Relaxed structures: P-3m1 MgBr2(0001) on P-3m1 HfS2(0001)

12 cells of MgBr2(0001) on 13 of HfS2(0001), with [1-100] along [7-5-20]; the film is strained by −1.2% and −1.2% in the plane and +1.1% along its normal. The learned potential PET-MAD placed the film on the substrate, for up to three pairs of terminations. DFT then relaxed up to 6 Å on each side of the interface, with the rest of the substrate held and the rest of the film rigid, and the same atoms of each slab alone.

The interface (72 Br, 52 Hf, 36 Mg and 104 S atoms), relaxed in r2SCAN+rVV10:
264
Lattice="-3.6298 12.5741 0 -9.0746 -9.4306 0 0 0 53.76" pbc="T T F"
S -9.076 -5.247 7.076
S -5.446 -5.247 7.076
S -10.891 -2.104 7.076
S -7.261 -2.104 7.076
S -3.631 -2.104 7.076
S -9.076 1.04 7.076
S -5.446 1.04 7.076
S -1.817 1.04 7.076
S -10.891 4.183 7.076
S -7.261 4.183 7.076
S -3.631 4.183 7.076
S -5.446 7.327 7.076
S -3.631 10.47 7.076
Hf -7.265 -6.301 8.512
Hf -9.08 -3.157 8.512
Hf -5.45 -3.157 8.512
Hf -10.895 -0.014 8.512
Hf -7.265 -0.014 8.512
Hf -3.635 -0.014 8.512
Hf -9.08 3.13 8.512
Hf -5.45 3.13 8.512
Hf -1.82 3.13 8.512
Hf -7.265 6.273 8.512
Hf -3.635 6.273 8.512
Hf -5.45 9.417 8.512
Hf -3.635 12.56 8.512
S -9.078 -7.342 9.947
S -7.263 -4.199 9.947
S -9.078 -1.055 9.947
S -5.448 -1.055 9.947
S -1.818 -1.055 9.947
S -10.893 2.088 9.947
S -7.263 2.088 9.947
S -3.633 2.088 9.947
S -9.078 5.232 9.947
S -5.448 5.232 9.947
S -1.818 5.232 9.947
S -7.263 8.375 9.947
S -3.633 8.375 9.947
S -9.075 -5.239 12.958
S -5.445 -5.239 12.958
S -10.889 -2.096 12.958
S -7.26 -2.096 12.958
S -3.63 -2.096 12.958
S -9.075 1.048 12.958
S -5.445 1.048 12.958
S -1.815 1.048 12.958
S -10.889 4.191 12.958
S -7.26 4.191 12.958
S -3.63 4.191 12.958
S -5.445 7.335 12.958
S -3.63 10.478 12.958
Hf -7.26 -6.287 14.393
Hf -9.075 -3.143 14.393
Hf -5.445 -3.143 14.393
Hf -10.889 0 14.393
Hf -7.26 0 14.393
Hf -3.63 0 14.393
Hf 0 0 14.393
Hf -9.075 3.144 14.393
Hf -5.445 3.144 14.393
Hf -1.815 3.144 14.393
Hf -7.26 6.287 14.393
Hf -3.63 6.287 14.393
Hf -5.445 9.431 14.393
S -9.075 -7.335 15.829
S -7.26 -4.191 15.829
S -9.075 -1.048 15.829
S -5.445 -1.048 15.829
S -1.815 -1.048 15.829
S -10.889 2.096 15.829
S -7.26 2.096 15.829
S -3.63 2.096 15.829
S -9.075 5.239 15.829
S -5.445 5.239 15.829
S -1.815 5.239 15.829
S -7.26 8.383 15.829
S -3.63 8.383 15.829
S -9.075 -5.239 18.843
S -5.445 -5.239 18.843
S -10.889 -2.096 18.843
S -7.26 -2.096 18.843
S -3.63 -2.096 18.843
S -9.075 1.048 18.843
S -5.445 1.048 18.843
S -1.815 1.048 18.843
S -10.889 4.191 18.843
S -7.26 4.191 18.843
S -3.63 4.191 18.843
S -5.445 7.335 18.843
S -3.63 10.478 18.843
Hf -7.26 -6.287 20.279
Hf -9.075 -3.143 20.279
Hf -5.445 -3.143 20.279
Hf -10.889 0 20.279
Hf -7.26 0 20.279
Hf -3.63 0 20.279
Hf 0 0 20.279
Hf -9.075 3.144 20.279
Hf -5.445 3.144 20.279
Hf -1.815 3.144 20.279
Hf -7.26 6.287 20.279
Hf -3.63 6.287 20.279
Hf -5.445 9.431 20.279
S -9.075 -7.335 21.715
S -7.26 -4.191 21.715
S -9.075 -1.048 21.715
S -5.445 -1.048 21.715
S -1.815 -1.048 21.715
S -10.889 2.096 21.715
S -7.26 2.096 21.715
S -3.63 2.096 21.715
S -9.075 5.239 21.715
S -5.445 5.239 21.715
S -1.815 5.239 21.715
S -7.26 8.383 21.715
S -3.63 8.383 21.715
S -9.061 -5.224 24.707
S -5.444 -5.222 24.732
S -10.885 -2.077 24.714
S -7.253 -2.081 24.723
S -3.638 -2.094 24.723
S -9.079 1.064 24.721
S -5.458 1.061 24.711
S -1.821 1.051 24.698
S -10.889 4.204 24.717
S -7.275 4.216 24.721
S -3.636 4.216 24.699
S -5.453 7.352 24.725
S -3.634 10.479 24.718
Hf -9.072 -3.133 26.146
Hf -3.641 0.011 26.141
Hf -0.011 0.006 26.136
Hf -5.45 3.164 26.136
Hf -1.818 3.156 26.123
Hf -3.629 6.304 26.146
Hf -7.264 -6.28 26.161
Hf -5.449 -3.133 26.173
Hf -10.889 0.011 26.16
Hf -7.265 0.016 26.159
Hf -9.083 3.154 26.164
Hf -7.264 6.301 26.17
Hf -5.449 9.442 26.166
S -9.09 -7.329 27.565
S -7.267 -4.183 27.596
S -9.074 -1.036 27.594
S -5.452 -1.02 27.593
S -1.828 -1.026 27.579
S -10.903 2.111 27.591
S -7.258 2.122 27.586
S -3.633 2.121 27.554
S -1.809 5.245 27.563
S -9.08 5.252 27.604
S -5.434 5.258 27.581
S -7.263 8.401 27.61
S -3.626 8.394 27.594
Br -8.856 -6.561 31.008
Br -7.952 -2.908 30.982
Br -4.298 -1.869 30.976
Br -10.67 -0.293 30.979
Br -7.026 0.742 30.99
Br -3.395 1.799 31.031
Br -9.759 3.375 30.978
Br -6.135 4.4 30.998
Br -2.523 5.463 31.011
Br -8.853 7.044 30.959
Br -5.227 8.08 30.97
Br -4.303 11.768 30.998
Mg -9.465 -4.473 32.514
Mg -5.825 -3.437 32.481
Mg -8.551 -0.818 32.492
Mg -4.914 0.22 32.514
Mg -1.28 1.282 32.53
Mg -11.269 1.805 32.495
Mg -7.647 2.843 32.497
Mg -4.021 3.896 32.536
Mg -10.36 5.477 32.49
Mg -6.74 6.516 32.488
Mg -3.116 7.57 32.498
Mg -5.822 10.181 32.491
Br -7.331 -5.003 34.009
Br -10.065 -2.38 34.019
Br -6.428 -1.353 34.012
Br -2.792 -0.309 34.027
Br -9.156 1.272 34.011
Br -5.535 2.314 34.029
Br -1.891 3.378 34.041
Br -11.86 3.899 34.019
Br -8.248 4.946 34.007
Br -4.631 6.001 34.025
Br -7.339 8.609 34.004
Br -3.71 9.658 34.014
Br -8.854 -6.578 37.312
Br -7.947 -2.911 37.312
Br -4.317 -1.863 37.312
Br -10.669 -0.291 37.312
Br -7.039 0.757 37.312
Br -3.409 1.804 37.312
Br -9.761 3.376 37.312
Br -6.132 4.424 37.312
Br -2.502 5.472 37.312
Br -8.854 7.044 37.312
Br -5.224 8.091 37.312
Br -4.317 11.759 37.312
Mg -9.459 -4.483 38.826
Mg -5.829 -3.435 38.826
Mg -8.551 -0.815 38.826
Mg -4.922 0.233 38.826
Mg -1.292 1.28 38.826
Mg -11.274 1.804 38.826
Mg -7.644 2.852 38.826
Mg -4.014 3.9 38.826
Mg -10.366 5.472 38.826
Mg -6.737 6.52 38.826
Mg -3.107 7.567 38.826
Mg -5.829 10.187 38.826
Br -7.342 -5.007 40.34
Br -10.064 -2.387 40.34
Br -6.434 -1.339 40.34
Br -2.804 -0.291 40.34
Br -9.156 1.28 40.34
Br -5.527 2.328 40.34
Br -1.897 3.376 40.34
Br -11.879 3.9 40.34
Br -8.249 4.948 40.34
Br -4.619 5.996 40.34
Br -7.342 8.615 40.34
Br -3.712 9.663 40.34
Br -8.851 -6.576 43.648
Br -7.944 -2.908 43.648
Br -4.314 -1.86 43.648
Br -10.666 -0.289 43.648
Br -7.036 0.759 43.648
Br -3.406 1.807 43.648
Br -9.758 3.379 43.648
Br -6.129 4.427 43.648
Br -2.499 5.475 43.648
Br -8.851 7.046 43.648
Br -5.221 8.094 43.648
Br -4.314 11.761 43.648
Mg -9.457 -4.478 45.162
Mg -5.827 -3.43 45.162
Mg -8.55 -0.81 45.162
Mg -4.92 0.238 45.162
Mg -1.29 1.285 45.162
Mg -11.272 1.809 45.162
Mg -7.642 2.857 45.162
Mg -4.012 3.905 45.162
Mg -10.364 5.477 45.162
Mg -6.735 6.525 45.162
Mg -3.105 7.572 45.162
Mg -5.827 10.192 45.162
Br -7.34 -5.004 46.684
Br -10.063 -2.384 46.684
Br -6.433 -1.336 46.684
Br -2.803 -0.288 46.684
Br -9.155 1.283 46.684
Br -5.525 2.331 46.684
Br -1.896 3.379 46.684
Br -11.878 3.903 46.684
Br -8.248 4.951 46.684
Br -4.618 5.999 46.684
Br -7.34 8.618 46.684
Br -3.71 9.666 46.684

The strained slab of P-3m1 MgBr2(0001) alone (72 Br and 36 Mg atoms), relaxed in r2SCAN+rVV10:
108
Lattice="-3.6298 12.5741 0 -9.0746 -9.4306 0 0 0 28.8" pbc="T T F"
Br -8.855 -6.577 6.548
Br -7.948 -2.909 6.548
Br -4.318 -1.862 6.548
Br -10.67 -0.29 6.548
Br -7.041 0.758 6.548
Br -3.411 1.806 6.548
Br -9.763 3.378 6.548
Br -6.133 4.425 6.548
Br -2.503 5.473 6.548
Br -8.855 7.045 6.548
Br -5.226 8.093 6.548
Br -4.318 11.76 6.548
Mg -9.461 -4.48 8.069
Mg -5.831 -3.432 8.069
Mg -8.553 -0.813 8.069
Mg -4.924 0.235 8.069
Mg -1.294 1.283 8.069
Mg -11.276 1.807 8.069
Mg -7.646 2.855 8.069
Mg -4.016 3.903 8.069
Mg -10.368 5.474 8.069
Mg -6.739 6.522 8.069
Mg -3.109 7.57 8.069
Mg -5.831 10.19 8.069
Br -7.342 -5.006 9.582
Br -10.064 -2.386 9.582
Br -6.434 -1.338 9.582
Br -2.805 -0.291 9.582
Br -9.157 1.281 9.582
Br -5.527 2.329 9.582
Br -1.897 3.377 9.582
Br -11.879 3.901 9.582
Br -8.249 4.949 9.582
Br -4.62 5.996 9.582
Br -7.342 8.616 9.582
Br -3.712 9.664 9.582
Br -8.854 -6.578 12.88
Br -7.947 -2.911 12.88
Br -4.317 -1.863 12.88
Br -10.669 -0.291 12.88
Br -7.039 0.757 12.88
Br -3.409 1.804 12.88
Br -9.761 3.376 12.88
Br -6.132 4.424 12.88
Br -2.502 5.472 12.88
Br -8.854 7.044 12.88
Br -5.224 8.091 12.88
Br -4.317 11.759 12.88
Mg -9.459 -4.483 14.394
Mg -5.829 -3.435 14.394
Mg -8.551 -0.815 14.394
Mg -4.922 0.233 14.394
Mg -1.292 1.28 14.394
Mg -11.274 1.804 14.394
Mg -7.644 2.852 14.394
Mg -4.014 3.9 14.394
Mg -10.366 5.472 14.394
Mg -6.737 6.52 14.394
Mg -3.107 7.567 14.394
Mg -5.829 10.187 14.394
Br -7.342 -5.007 15.908
Br -10.064 -2.387 15.908
Br -6.434 -1.339 15.908
Br -2.804 -0.291 15.908
Br -9.156 1.28 15.908
Br -5.527 2.328 15.908
Br -1.897 3.376 15.908
Br -11.879 3.9 15.908
Br -8.249 4.948 15.908
Br -4.619 5.996 15.908
Br -7.342 8.615 15.908
Br -3.712 9.663 15.908
Br -8.851 -6.576 19.216
Br -7.944 -2.908 19.216
Br -4.314 -1.86 19.216
Br -10.666 -0.289 19.216
Br -7.036 0.759 19.216
Br -3.406 1.807 19.216
Br -9.758 3.379 19.216
Br -6.129 4.427 19.216
Br -2.499 5.475 19.216
Br -8.851 7.046 19.216
Br -5.221 8.094 19.216
Br -4.314 11.761 19.216
Mg -9.457 -4.478 20.73
Mg -5.827 -3.43 20.73
Mg -8.55 -0.81 20.73
Mg -4.92 0.238 20.73
Mg -1.29 1.285 20.73
Mg -11.272 1.809 20.73
Mg -7.642 2.857 20.73
Mg -4.012 3.905 20.73
Mg -10.364 5.477 20.73
Mg -6.735 6.525 20.73
Mg -3.105 7.572 20.73
Mg -5.827 10.192 20.73
Br -7.34 -5.004 22.252
Br -10.063 -2.384 22.252
Br -6.433 -1.336 22.252
Br -2.803 -0.288 22.252
Br -9.155 1.283 22.252
Br -5.525 2.331 22.252
Br -1.896 3.379 22.252
Br -11.878 3.903 22.252
Br -8.248 4.951 22.252
Br -4.618 5.999 22.252
Br -7.34 8.618 22.252
Br -3.71 9.666 22.252
